Relaxed structures from a DFT study of these cases:
- an O vacancy near the interface of amorphous Al2O3 on amorphous SiO2
- an O vacancy with added 2 H near the interface of amorphous Al2O3 on amorphous SiO2

They can include metastable forms and reference structures, such as a clean host or a free molecule. Learned potentials proposed many of the starting structures, and made any amorphous part.

A periodic cell (Al52H2O147Si35, charge +1, net moment 1 μB), relaxed in HSE06:
236
Lattice="11 0 0 0 11 0 0 0 24.3453" pbc="T T T"
Al 2.393 8.407 0.041
Al 5.38 1.006 0.118
Al 2.525 2.911 0.14
O 2.896 6.348 0.202
Si 7.138 7.418 0.26
O 1.068 1.962 0.379
Si 8.911 5.154 0.422
O 4.192 8.721 0.356
O 4.101 2.163 0.508
Al 6.02 4.825 0.596
O 2.364 10.295 0.6
Al 0.865 0.226 0.754
Al 10.539 2.811 0.857
O 9.491 1.523 1.212
O 7.667 4.354 1.161
O 6.083 6.549 1.196
Al 9.865 7.76 1.22
O 8.107 8.305 1.258
Al 3.827 10.04 1.586
O 5.151 0.199 1.734
O 9.569 6.037 1.651
O 1.889 8 1.7
O 2.67 3.702 1.77
Al 2.413 6.324 1.933
O 5.462 4.109 2.09
Al 4.2 2.944 2.173
O 10.945 3.547 2.413
O 0.628 10.871 2.512
Al 8.526 1.257 2.575
O 10.54 8.522 2.591
Al 7.435 9.087 2.834
O 7.506 10.832 2.791
Al 5.463 6.771 2.928
Al 1.272 9.201 2.86
Al 7.154 4.104 3
Al 10.346 5.147 2.991
O 1.221 5.54 2.954
O 5.839 8.45 2.998
O 7.107 2.265 3.109
Al 5.946 0.859 3.248
Al 1.552 3.695 3.185
O 3.715 6.438 3.187
O 3.084 9.894 3.172
O 4.433 1.992 3.634
O 8.783 4.373 3.702
Al 0.337 0.895 3.915
O 1.677 2.011 3.902
O 6.391 5.606 3.948
O 9.607 1.342 3.986
O 8.421 8.388 4.089
O 10.19 6.257 4.336
Al 10.223 7.986 4.316
O 2.785 4.078 4.446
O 0.996 8.565 4.507
Al 3.876 10.319 4.667
O 5.566 10.853 4.695
Al 3.058 5.764 4.768
Al 3.175 2.356 4.983
Al 9.147 5.173 5.342
Al 9.411 2.366 5.415
O 10.884 3.281 5.442
O 0.275 10.906 5.452
O 3.018 0.559 5.612
O 3.582 8.84 5.619
O 4.423 5.74 5.835
Al 6.246 5.944 5.765
Al 7.926 8.211 5.794
O 8.037 6.386 6.031
Al 1.894 8.345 5.954
O 8.372 3.636 6.074
O 2.01 6.605 6.108
O 7.997 10.038 6.105
Al 6.535 0.041 6.216
O 6.143 7.736 6.177
O 9.864 8.345 6.174
Al 9.724 10.421 6.395
Al 1.614 0.168 6.582
O 9.49 1.217 6.741
O 6.559 1.655 6.694
O 3.546 3.001 6.698
O 10.318 5.445 6.73
Al 4.764 8.547 6.862
Al 10.991 3.893 7.046
O 6.106 4.611 7.044
Al 7.109 3.177 7.176
Al 4.342 4.592 7.281
O 5.657 10.006 7.292
O 1.728 9.527 7.353
Al 9.81 6.874 7.586
O 1.254 1.459 7.704
O 1.553 4.228 7.71
Al 1.826 5.949 7.804
O 10.148 10.452 8.147
H 3.924 1.297 8.164
Al 10.505 1.296 8.305
Al 2.527 2.795 8.259
O 3.521 5.912 8.337
O 10.126 3.085 8.401
O 0.458 6.954 8.454
O 8.742 8.066 8.472
O 4.047 8.771 8.529
O 8.728 5.676 8.772
O 7.347 3.317 8.99
O 4.271 3.693 9.024
Al 2.463 9.391 9.004
Al 5.706 9.546 8.997
H 7.421 10.242 9.008
Al 8.955 9.651 9.118
Al 8.984 4.034 9.358
Al 7.768 6.971 9.445
O 6.29 7.99 9.686
O 5.27 0.056 9.81
Al 5.852 3.751 9.856
O 1.941 2.718 9.962
O 2.526 10.875 9.967
Al 3.707 5.368 10.126
O 10.832 0.96 10.154
O 1.762 5.458 10.207
Al 0.688 6.885 10.231
O 1.909 8.228 10.283
O 5.653 5.379 10.397
O 8.219 1.131 10.666
Al 6.525 0.905 10.771
Al 1.585 1.229 10.824
O 9.377 9.839 10.766
O 9.703 4.133 10.931
Si 9.588 0.383 11.111
O 4.016 6.89 11.132
O 5.905 2.558 11.214
O 7.795 6.762 11.178
O 10.325 7.292 11.165
Al 4.032 10.814 11.158
Al 1.54 3.95 11.296
Al 5.877 7.019 11.269
Si 2.918 7.979 11.618
O 3.335 4.175 11.72
O 3.688 9.311 11.895
O 5.727 0.034 12.08
O 3.091 0.977 12.1
O 0.894 2.309 12.187
Si 9.079 7.127 12.162
O 7.572 4.085 12.387
Si 9.176 4.34 12.444
O 9.987 0.666 12.637
O 0.89 4.917 12.621
O 1.943 7.362 12.72
Si 6.404 3.097 12.753
O 6.032 7.851 12.8
O 9.313 5.812 13.063
O 8.595 8.31 13.148
Si 10.706 1.978 13.288
Si 3.65 4.078 13.333
O 9.73 3.225 13.436
O 5.258 3.957 13.463
Si 6.056 0.325 13.646
O 6.837 1.766 13.57
Si 1.581 5.998 13.569
Si 3.206 1.137 13.743
Si 7.104 8.473 13.823
O 3.053 2.724 14.007
O 3.011 5.359 14.077
O 6.896 10.081 14.162
O 4.622 0.595 14.315
O 2.104 0.212 14.443
O 0.61 6.465 14.739
O 0.051 1.626 14.807
O 7.055 7.762 15.262
Si 1.021 0.608 15.59
Si 10.952 6.538 16.2
O 0.271 10.331 16.165
O 9.78 5.443 16.43
O 10.306 7.997 16.465
O 1.774 1.367 16.764
Si 6.864 7.859 16.862
O 1.144 6.288 17.241
O 5.388 7.32 17.227
Si 10.681 9.331 17.29
O 7.099 9.43 17.309
O 8.14 1.198 17.59
O 7.778 6.728 17.561
O 1.709 3.767 17.662
Si 8.826 5.524 17.749
O 8.178 4.022 17.933
O 3.2 8.337 17.928
Si 1.855 2.238 18.1
O 9.449 10.007 18.057
Si 7.964 10.605 18.08
Si 1.861 5.261 18.237
O 3.417 5.707 18.256
Si 4.216 7.126 18.289
O 0.707 8.964 18.464
Si 8 2.533 18.576
O 3.296 1.993 18.794
O 9.741 6.067 18.976
Si 2.203 8.996 19.006
O 0.745 1.728 19.183
O 6.519 2.301 19.221
O 2.606 10.518 19.246
O 7.282 10.785 19.547
O 1.113 5.269 19.681
O 9.053 2.447 19.826
O 4.729 7.261 19.836
Si 3.324 0.797 19.886
Si 6.327 0.966 20.138
O 4.826 0.418 20.197
Si 10.67 5.752 20.265
O 2.359 8.122 20.359
Si 0.804 1.407 20.788
O 9.736 4.71 21.062
Si 3.688 7.518 21.059
O 2.392 1.256 21.153
Si 9.582 3.142 21.204
O 10.995 0.111 21.279
O 10.986 6.847 21.374
O 0.072 2.613 21.563
O 6.62 1.342 21.652
O 3.399 6.196 21.926
O 4.33 8.62 22.05
O 9.927 8.984 22.123
O 8.562 2.847 22.417
Si 10.12 10.523 22.524
Si 0.011 7.875 22.602
O 8.692 0.244 22.701
Si 7.723 1.52 22.798
O 1.518 8.353 22.929
O 2.513 4.074 23.257
Si 3.449 5.37 23.308
Si 5.065 9.152 23.348
O 5.126 10.723 23.374
O 6.478 8.375 23.532
O 4.976 4.915 23.621
O 8.002 6.223 23.896
O 10.481 7.356 24.041
O 10.835 10.53 23.954
O 6.909 1.727 24.176
O 10.009 4.165 24.236

A periodic cell (Al52H2O147Si35), relaxed in HSE06:
236
Lattice="11 0 0 0 11 0 0 0 24.3453" pbc="T T T"
Al 2.391 8.433 0.032
Al 5.383 1.012 0.121
Al 2.529 2.92 0.141
O 2.901 6.351 0.19
Si 7.146 7.42 0.258
O 4.193 8.727 0.342
O 1.07 1.972 0.37
Si 8.914 5.156 0.412
O 4.097 2.161 0.509
Al 6.022 4.822 0.594
O 2.375 10.308 0.593
Al 0.874 0.239 0.762
Al 10.541 2.816 0.859
O 9.49 1.531 1.214
O 7.672 4.36 1.152
O 6.085 6.548 1.181
Al 9.871 7.765 1.216
O 8.115 8.306 1.253
O 9.584 6.04 1.632
Al 3.844 10.044 1.585
O 5.167 0.205 1.731
O 1.891 8.012 1.685
O 2.675 3.71 1.764
Al 2.417 6.335 1.921
O 5.466 4.1 2.08
Al 4.199 2.944 2.182
O 10.955 3.555 2.406
O 0.636 10.888 2.514
Al 8.542 1.267 2.593
O 10.546 8.539 2.578
Al 7.443 9.097 2.837
O 7.521 10.841 2.79
O 1.227 5.548 2.939
Al 5.468 6.784 2.917
Al 1.281 9.215 2.854
Al 7.162 4.111 3.001
Al 10.35 5.154 2.983
O 5.84 8.465 2.953
O 7.118 2.274 3.1
Al 1.561 3.703 3.187
O 3.722 6.449 3.165
O 3.09 9.909 3.159
Al 5.959 0.869 3.261
O 4.443 1.992 3.637
O 8.792 4.387 3.692
Al 0.356 0.907 3.934
O 1.699 2.019 3.888
O 6.397 5.613 3.92
O 9.625 1.356 3.997
O 8.427 8.393 4.084
O 10.193 6.275 4.309
Al 10.234 8.003 4.312
O 2.804 4.088 4.432
O 1.006 8.578 4.49
Al 3.881 10.334 4.661
O 5.576 10.845 4.689
Al 3.068 5.778 4.754
Al 3.185 2.366 5.003
Al 9.166 5.196 5.342
Al 9.436 2.37 5.442
O 10.925 3.267 5.451
O 0.299 10.917 5.46
O 3.024 0.565 5.608
O 3.585 8.841 5.575
Al 6.252 5.942 5.744
O 4.43 5.762 5.814
Al 7.948 8.21 5.801
Al 1.903 8.361 5.943
O 8.037 6.383 6.019
O 8.434 3.666 6.088
O 2.019 6.617 6.071
O 6.154 7.744 6.112
O 8.022 10.037 6.106
Al 6.55 0.033 6.226
O 9.896 8.352 6.156
Al 9.746 10.431 6.413
Al 1.634 0.175 6.605
O 6.666 1.673 6.576
O 3.549 2.987 6.707
O 10.373 5.482 6.689
O 9.533 1.229 6.765
Al 4.769 8.531 6.811
Al 0.002 3.916 7.049
O 6.098 4.576 6.968
Al 7.153 3.187 7.178
Al 4.348 4.584 7.265
O 1.753 9.527 7.346
O 5.655 9.986 7.278
Al 9.899 6.889 7.61
O 1.305 1.46 7.737
O 1.567 4.252 7.704
Al 1.875 5.966 7.769
O 10.175 10.451 8.153
Al 10.535 1.309 8.335
Al 2.541 2.847 8.294
O 3.554 5.928 8.299
O 10.184 3.112 8.43
O 0.543 6.974 8.45
O 8.792 8.076 8.445
O 4.046 8.674 8.46
O 8.918 5.715 8.791
O 7.424 3.477 8.934
H 7.406 10.159 8.937
O 4.171 3.712 9.025
Al 2.503 9.356 9
Al 5.718 9.415 8.977
Al 8.952 9.666 9.112
H 5.796 1.898 9.27
Al 9.025 4.057 9.389
Al 7.862 6.949 9.427
O 6.325 7.85 9.614
Al 5.843 3.553 9.841
O 5.204 10.765 9.887
O 1.942 2.676 9.988
O 2.504 10.823 9.986
Al 3.758 5.326 10.088
O 10.791 0.971 10.163
O 1.809 5.414 10.221
Al 0.755 6.859 10.238
O 1.976 8.193 10.296
O 5.647 5.258 10.371
O 8.126 1.093 10.531
Al 6.371 1.045 10.584
Al 1.565 1.178 10.838
O 9.358 9.852 10.764
O 9.526 4.077 11.034
Si 9.483 0.419 11.072
O 4.057 6.848 11.113
O 10.361 7.302 11.119
O 7.849 6.699 11.155
Al 5.919 6.89 11.216
Al 4.026 10.732 11.222
Al 1.596 3.905 11.326
O 6.024 2.699 11.421
Si 2.967 7.925 11.64
O 3.349 4.112 11.801
O 3.684 9.258 12.019
O 5.671 0.23 12.056
O 3.026 0.899 12.129
Si 9.123 7.136 12.13
O 0.869 2.266 12.197
O 9.823 0.757 12.603
Si 9.152 4.375 12.574
O 0.879 4.881 12.607
O 1.967 7.286 12.708
O 6.059 7.781 12.728
O 7.564 4.223 12.82
Si 6.419 3.149 12.954
O 9.416 5.876 13.079
O 8.601 8.325 13.091
Si 10.662 1.974 13.281
Si 3.623 4.014 13.416
O 9.809 3.288 13.541
Si 6.044 0.369 13.621
Si 1.563 5.949 13.568
O 6.836 1.789 13.749
O 5.207 3.932 13.666
Si 7.097 8.466 13.74
Si 3.184 1.07 13.765
O 6.857 10.065 14.05
O 2.997 2.649 14.052
O 2.945 5.287 14.153
O 4.604 0.543 14.33
O 2.104 0.134 14.495
O 0.592 6.471 14.724
O 10.997 1.509 14.776
O 7.045 7.779 15.204
Si 0.996 0.561 15.589
Si 10.942 6.529 16.18
O 0.276 10.291 16.218
O 9.785 5.421 16.426
O 10.277 7.974 16.485
O 1.706 1.383 16.755
Si 6.858 7.863 16.798
O 1.142 6.297 17.22
O 5.377 7.346 17.196
Si 10.666 9.296 17.322
O 7.107 9.43 17.265
O 7.758 6.718 17.504
O 8.151 1.188 17.588
O 1.714 3.783 17.662
Si 8.81 5.525 17.724
O 8.165 4.022 17.924
O 3.199 8.365 17.934
Si 1.833 2.247 18.082
O 9.438 9.982 18.092
Si 7.958 10.593 18.061
Si 1.857 5.281 18.223
O 3.412 5.733 18.251
Si 4.218 7.149 18.27
O 0.686 8.915 18.501
Si 7.997 2.529 18.56
O 3.279 1.979 18.76
O 9.708 6.083 18.961
Si 2.189 8.991 19.02
O 0.732 1.76 19.188
O 6.513 2.292 19.202
O 2.559 10.521 19.272
O 7.249 10.766 19.518
O 1.096 5.298 19.662
O 9.046 2.456 19.815
O 4.746 7.273 19.817
Si 3.304 0.804 19.873
Si 6.312 0.955 20.115
O 4.805 0.422 20.181
Si 10.651 5.778 20.243
O 2.374 8.113 20.365
Si 0.799 1.436 20.788
O 9.729 4.729 21.044
Si 3.713 7.517 21.049
O 2.392 1.296 21.143
Si 9.566 3.162 21.189
O 0.011 0.128 21.284
O 10.966 6.873 21.355
O 6.622 1.32 21.627
O 0.051 2.629 21.567
O 3.426 6.195 21.916
O 4.352 8.623 22.038
O 9.928 9.011 22.12
O 8.527 2.88 22.388
Si 10.131 10.547 22.528
Si 0.008 7.894 22.592
O 8.711 0.283 22.7
Si 7.713 1.539 22.777
O 1.519 8.364 22.917
O 2.522 4.076 23.248
Si 3.46 5.372 23.303
Si 5.075 9.158 23.343
O 5.136 10.728 23.371
O 6.487 8.38 23.529
O 4.985 4.911 23.613
O 8.011 6.23 23.886
O 10.481 7.373 24.029
O 10.847 10.543 23.957
O 6.896 1.751 24.149
O 10.007 4.159 24.223

A periodic cell (Al52H2O147Si35, charge +3, net moment 1 μB), relaxed in HSE06:
236
Lattice="11 0 0 0 11 0 0 0 24.3453" pbc="T T T"
Al 5.422 0.999 0.035
Al 2.483 2.786 0.099
O 0.972 1.924 0.33
O 3.078 6.024 0.337
Si 7.066 7.303 0.254
O 3.991 8.848 0.262
Si 8.882 5.097 0.443
O 4.067 2.049 0.454
Al 6.011 4.674 0.574
O 2.148 10.433 0.673
Al 0.505 0.289 0.901
Al 10.545 2.804 0.914
Al 9.854 7.693 1.104
O 7.666 4.279 1.204
O 6.038 6.409 1.198
O 8.087 8.206 1.197
O 9.709 1.345 1.355
Al 3.71 10.164 1.504
O 1.85 7.976 1.57
O 5.15 0.176 1.672
O 9.572 5.988 1.661
O 2.594 3.428 1.818
Al 2.417 6.322 1.898
Al 4.169 2.775 2.14
O 5.441 3.928 2.058
O 10.905 3.495 2.502
O 10.546 8.4 2.507
Al 8.568 1.143 2.632
O 0.531 10.806 2.651
Al 7.465 8.973 2.756
Al 1.253 9.151 2.789
O 7.536 10.723 2.759
Al 5.427 6.666 2.908
Al 7.112 3.998 2.991
Al 10.31 5.099 3.03
O 1.251 5.482 2.962
O 5.907 8.307 3.007
O 7.131 2.151 3.101
O 3.035 9.877 3.104
Al 5.954 0.759 3.175
Al 1.543 3.632 3.218
O 3.679 6.415 3.223
O 4.38 1.871 3.658
O 8.714 4.349 3.721
O 6.252 5.431 3.956
O 8.483 8.271 4.016
Al 0.271 0.786 4.059
O 9.542 1.225 4.13
O 1.532 1.991 4.132
Al 10.252 7.851 4.205
O 0.967 8.498 4.442
O 2.801 3.99 4.51
O 10.24 6.119 4.484
O 5.54 10.672 4.534
Al 3.836 10.242 4.599
Al 3.033 5.693 4.753
Al 3.133 2.27 5.026
Al 9.107 4.967 5.396
O 3.544 8.714 5.484
O 3.034 0.476 5.645
Al 9.253 2.162 5.587
O 10.564 3.327 5.641
Al 7.841 8.019 5.629
O 0.242 10.759 5.576
Al 6.168 5.806 5.734
Al 1.888 8.258 5.868
O 4.321 5.755 5.968
O 7.96 6.237 5.954
O 1.854 6.508 6.026
O 6.119 7.629 5.977
Al 6.491 10.784 6.011
O 8.187 3.462 6.129
O 7.948 9.794 6.115
O 9.9 8.276 6.153
O 6.555 1.399 6.474
Al 9.675 10.165 6.503
Al 1.64 0.029 6.605
Al 4.748 8.336 6.693
O 9.43 0.942 6.882
O 3.411 2.974 6.968
Al 6.841 2.957 7.084
O 6.006 4.521 7.103
O 9.979 5.385 7.089
O 5.446 9.929 7.097
Al 10.616 3.807 7.289
O 1.841 9.399 7.348
Al 9.958 7.055 7.421
Al 4.225 4.61 7.463
Al 1.603 5.854 7.664
O 1.189 1.238 7.794
O 1.226 4.152 7.79
H 6.478 0.711 8.188
Al 2.153 2.713 8.25
O 10.132 10.067 8.297
Al 10.451 0.977 8.38
O 3.164 5.834 8.381
O 0.465 7.042 8.433
O 4.188 8.334 8.358
O 10.012 2.758 8.568
O 8.772 7.624 8.64
O 6.769 2.726 8.819
Al 5.307 9.814 8.837
Al 2.743 9.185 8.891
O 6.379 0.271 9.061
O 4.467 4.112 9.273
O 8.133 4.7 9.48
Al 7.857 6.392 9.549
Al 6.211 4.269 9.585
Al 9.482 9.036 9.574
O 3.803 10.481 9.594
O 6.143 6.101 9.827
Al 9.09 3.321 9.929
O 1.804 2.676 10.015
O 6.129 8.876 10.145
O 10.701 0.809 10.216
Al 6.578 1.617 10.237
Al 3.393 5.287 10.151
Al 0.762 7.028 10.216
O 2.078 8.245 10.258
O 1.516 5.467 10.36
O 8.363 1.757 10.614
H 6.831 9.404 10.559
O 8.711 10.13 10.693
O 10.322 7.92 10.872
Al 1.448 1.184 10.973
Si 9.363 0.538 11.127
O 6.182 3.195 11.109
O 10.201 3.979 11.137
O 4.087 6.803 11.126
O 7.931 7.181 11.096
Al 5.907 7.337 11.166
Al 4.074 10.734 11.328
Al 1.25 3.916 11.379
O 5.741 0.498 11.548
O 3.171 4.225 11.712
Si 2.992 7.914 11.656
O 3.021 0.95 12.029
Si 9.178 7.462 12.088
O 3.713 9.238 12.097
O 0.806 2.197 12.338
O 7.952 4.391 12.517
O 1.829 7.237 12.535
Si 9.626 4.501 12.626
O 9.683 0.774 12.666
Si 6.618 3.516 12.665
O 9.725 6.12 12.728
O 6.13 7.938 12.771
O 0.781 4.795 12.868
Si 6.147 0.606 13.205
O 8.709 8.496 13.192
O 6.859 2.051 13.341
Si 3.736 4.204 13.255
O 5.364 4.324 13.289
Si 10.589 1.918 13.434
Si 1.557 5.994 13.624
O 6.989 10.335 13.635
Si 3.257 1.216 13.671
O 9.835 3.312 13.692
Si 7.151 8.697 13.749
O 4.72 0.578 13.926
O 3.283 2.799 13.928
O 3.034 5.437 14.039
O 2.23 0.342 14.502
O 0.639 6.617 14.745
O 10.929 1.332 14.859
O 7.021 8.142 15.229
Si 1.091 0.541 15.654
Si 10.966 6.571 16.221
O 0.557 10.162 16.221
O 9.79 5.461 16.331
O 10.298 8.003 16.541
O 1.699 1.43 16.8
Si 6.876 7.99 16.847
O 1.18 6.249 17.195
O 5.409 7.431 17.217
O 7.795 6.775 17.375
Si 10.762 9.317 17.356
O 7.164 9.511 17.378
O 8.151 1.271 17.565
Si 8.803 5.547 17.643
O 1.744 3.751 17.749
O 8.125 4.068 17.84
O 3.209 8.359 17.98
O 9.552 10.145 17.995
Si 8.045 10.696 18.098
Si 1.849 2.219 18.183
Si 1.908 5.27 18.237
O 3.461 5.725 18.194
Si 4.249 7.151 18.288
Si 7.987 2.6 18.547
O 0.696 8.896 18.584
O 3.301 1.908 18.808
O 9.722 6.049 18.877
Si 2.207 8.938 19.103
O 6.525 2.341 19.223
O 0.763 1.672 19.272
O 2.588 10.451 19.424
O 7.396 10.872 19.579
O 1.132 5.343 19.657
O 9.071 2.55 19.769
O 4.768 7.195 19.839
Si 3.35 0.758 19.949
Si 6.356 0.999 20.137
O 4.875 0.394 20.18
Si 10.661 5.799 20.177
O 2.377 7.973 20.383
Si 0.846 1.395 20.89
O 9.799 4.762 21.044
Si 3.73 7.423 21.074
O 2.45 1.289 21.219
Si 9.595 3.199 21.169
O 10.904 6.98 21.206
O 0.12 0.089 21.499
O 0.044 2.605 21.583
O 6.615 1.369 21.663
O 3.474 6.147 22.011
O 4.314 8.625 21.986
O 9.796 9.004 22.141
O 8.524 2.952 22.356
Si 10.905 7.873 22.521
Si 10.094 10.502 22.618
O 8.758 0.379 22.754
Si 7.734 1.612 22.773
O 1.402 8.387 22.876
O 2.549 3.945 23.215
Si 3.529 5.212 23.332
Si 5.004 9.133 23.309
O 5.203 10.693 23.323
O 5.066 4.706 23.534
O 6.345 8.264 23.583
O 7.951 6.122 23.901
O 10.412 7.218 23.924
O 10.684 10.308 24.115
O 6.941 1.782 24.18
O 9.969 4.088 24.273
Al 2.172 8.74 24.326

A periodic cell (Al52HO148Si35, charge +1), relaxed in r2SCAN:
236
Lattice="11 0 0 0 11 0 0 0 24.3453" pbc="T T T"
Al 5.345 0.993 0.139
Al 2.398 8.303 0.061
Al 2.508 2.907 0.175
O 2.877 6.308 0.212
Si 7.129 7.406 0.276
O 1.071 1.925 0.378
Si 8.905 5.126 0.425
O 4.195 8.665 0.375
O 4.084 2.169 0.563
Al 6.003 4.811 0.603
O 2.35 10.227 0.616
Al 0.873 0.185 0.733
Al 10.539 2.788 0.818
O 9.463 1.514 1.152
O 7.653 4.328 1.172
O 6.067 6.535 1.206
Al 9.869 7.704 1.218
O 8.114 8.265 1.293
Al 3.822 9.996 1.584
O 5.134 0.159 1.74
O 9.558 5.984 1.681
O 1.88 7.922 1.727
O 2.623 3.732 1.807
Al 2.403 6.235 1.962
O 5.438 4.125 2.118
Al 4.159 2.974 2.224
O 10.951 3.524 2.372
Al 8.487 1.234 2.502
O 0.623 10.847 2.498
O 10.539 8.518 2.562
Al 1.292 9.176 2.843
O 7.491 10.811 2.775
Al 7.453 9.07 2.858
Al 7.131 4.078 3.005
Al 10.353 5.096 3.029
Al 5.463 6.734 2.952
O 7.081 2.243 3.093
O 1.201 5.525 3.056
O 5.873 8.405 3.057
Al 5.913 0.837 3.247
O 3.716 6.39 3.202
O 3.08 9.84 3.171
Al 1.498 3.668 3.281
O 4.411 1.964 3.641
O 8.807 4.207 3.732
Al 0.3 0.867 3.881
O 9.579 1.368 3.926
O 1.634 1.979 3.96
O 6.455 5.593 3.967
O 8.464 8.496 4.181
O 10.065 6.304 4.273
Al 10.228 8.018 4.267
O 2.815 4.03 4.455
O 0.969 8.588 4.52
Al 3.853 10.261 4.683
O 5.533 10.834 4.688
Al 3.032 5.727 4.795
Al 3.178 2.306 5.017
Al 9.35 2.75 5.043
O 10.887 3.621 5.182
Al 9.136 5.312 5.396
O 0.152 10.933 5.442
O 2.961 0.487 5.609
O 3.551 8.787 5.626
O 4.427 5.715 5.821
Al 6.243 5.955 5.797
Al 7.842 8.296 5.851
O 8.332 3.83 6.049
Al 1.884 8.293 5.963
O 8.027 6.502 6.083
O 1.984 6.564 6.138
O 8 10.146 6.103
Al 6.448 0.079 6.228
O 6.092 7.763 6.161
Al 9.522 0.036 6.266
O 9.975 8.174 6.253
Al 1.533 0.135 6.572
O 6.617 1.707 6.606
O 9.57 1.717 6.559
O 3.581 2.928 6.699
H 10.437 8.88 6.73
O 10.303 5.498 6.757
Al 10.994 3.926 6.922
Al 4.708 8.523 6.912
O 6.112 4.637 7.076
Al 7.157 3.217 7.164
Al 4.347 4.564 7.279
O 1.597 9.489 7.341
O 5.589 10.003 7.251
O 1.257 1.49 7.646
O 1.571 4.217 7.601
Al 9.772 6.826 7.729
Al 1.82 5.926 7.902
O 9.951 10.736 7.983
Al 2.543 2.813 8.237
Al 10.545 1.477 8.338
O 3.547 5.896 8.332
O 10.187 3.239 8.398
O 8.724 8.191 8.449
O 0.43 6.975 8.495
O 3.956 8.788 8.518
O 8.692 5.765 8.81
O 7.397 3.333 8.966
O 4.26 3.641 8.98
Al 2.385 9.392 9.022
Al 5.662 9.659 9.006
Al 8.882 9.829 9.086
O 7.272 10.464 9.271
Al 8.996 4.105 9.373
Al 7.725 7.104 9.442
O 6.19 7.985 9.641
O 5.011 0.168 9.708
Al 5.85 3.692 9.828
O 1.921 2.737 9.911
O 2.387 10.873 9.955
O 10.832 1.085 10.124
Al 3.721 5.348 10.131
O 1.742 5.456 10.103
Al 0.667 6.886 10.278
O 1.879 8.22 10.314
O 5.617 5.327 10.395
Al 6.639 0.699 10.505
O 9.556 9.908 10.667
Al 1.576 1.261 10.815
O 8.286 1.244 10.886
O 9.796 4.195 10.91
Si 9.649 0.435 11.136
O 5.914 2.439 11.091
O 3.984 6.882 11.132
Al 4.011 10.854 11.116
Al 1.493 3.973 11.248
O 7.756 6.793 11.157
Al 5.838 7 11.25
O 10.291 7.281 11.187
Si 2.919 8.003 11.631
O 3.298 4.172 11.662
O 3.684 9.343 11.866
O 5.802 10.944 11.928
O 3.059 1 12.06
O 0.919 2.389 12.173
O 7.588 4.009 12.218
Si 9.037 7.105 12.168
Si 9.17 4.314 12.405
O 0.884 5.01 12.546
O 10.189 0.612 12.648
Si 6.428 2.994 12.594
O 1.971 7.41 12.774
O 5.999 7.796 12.809
O 9.239 5.778 13.065
O 8.573 8.298 13.145
Si 10.763 1.997 13.293
O 5.291 3.896 13.309
Si 3.683 4.048 13.264
O 9.717 3.195 13.4
Si 6.086 0.274 13.494
O 6.855 1.718 13.493
Si 1.614 6.007 13.557
Si 3.22 1.127 13.701
Si 7.077 8.443 13.815
O 3.087 2.714 13.987
O 3.046 5.332 14.021
O 6.883 10.049 14.126
O 4.644 0.536 14.168
O 2.123 0.216 14.439
O 0.122 1.705 14.828
O 0.644 6.404 14.759
O 7.052 7.742 15.267
Si 1.043 0.617 15.586
O 0.24 10.349 16.133
Si 10.962 6.513 16.205
O 9.786 5.42 16.443
O 10.317 7.982 16.439
O 1.806 1.308 16.803
Si 6.864 7.835 16.866
O 5.394 7.271 17.237
O 1.133 6.275 17.281
Si 10.676 9.328 17.257
O 7.077 9.408 17.328
O 8.133 1.179 17.612
O 7.797 6.72 17.576
O 1.691 3.732 17.656
Si 8.832 5.502 17.762
O 3.193 8.294 17.922
O 8.177 4.002 17.962
O 9.44 9.979 18.047
Si 1.851 2.208 18.122
Si 7.954 10.581 18.09
Si 1.858 5.222 18.246
O 3.418 5.662 18.262
Si 4.213 7.085 18.288
O 0.704 8.964 18.435
Si 7.993 2.509 18.6
O 3.283 1.991 18.851
O 9.749 6.026 19
Si 2.197 8.974 18.988
O 0.728 1.703 19.204
O 2.618 10.494 19.225
O 6.512 2.278 19.254
O 7.288 10.759 19.572
O 1.127 5.208 19.704
O 4.713 7.235 19.844
Si 3.318 0.762 19.909
O 9.044 2.411 19.859
O 4.821 0.38 20.224
Si 6.322 0.935 20.164
Si 10.683 5.699 20.28
O 2.338 8.113 20.359
Si 0.782 1.346 20.803
O 9.755 4.665 21.1
Si 3.666 7.498 21.057
O 2.368 1.177 21.182
Si 9.576 3.097 21.239
O 10.957 0.039 21.26
O 0.008 6.806 21.379
O 0.054 2.536 21.617
O 6.597 1.31 21.687
O 3.366 6.174 21.928
O 4.324 8.584 22.063
O 9.9 8.919 22.161
O 8.546 2.812 22.454
Si 10.094 10.47 22.524
Si 0.014 7.824 22.613
O 8.665 0.194 22.716
Si 7.708 1.481 22.828
O 1.516 8.317 22.948
O 2.495 4.043 23.264
Si 3.432 5.339 23.302
Si 5.048 9.132 23.36
O 5.064 10.708 23.396
O 4.963 4.892 23.623
O 6.484 8.388 23.557
O 7.992 6.208 23.913
O 10.822 10.497 23.951
O 10.495 7.271 24.051
O 6.892 1.686 24.214
O 10.005 4.152 24.212
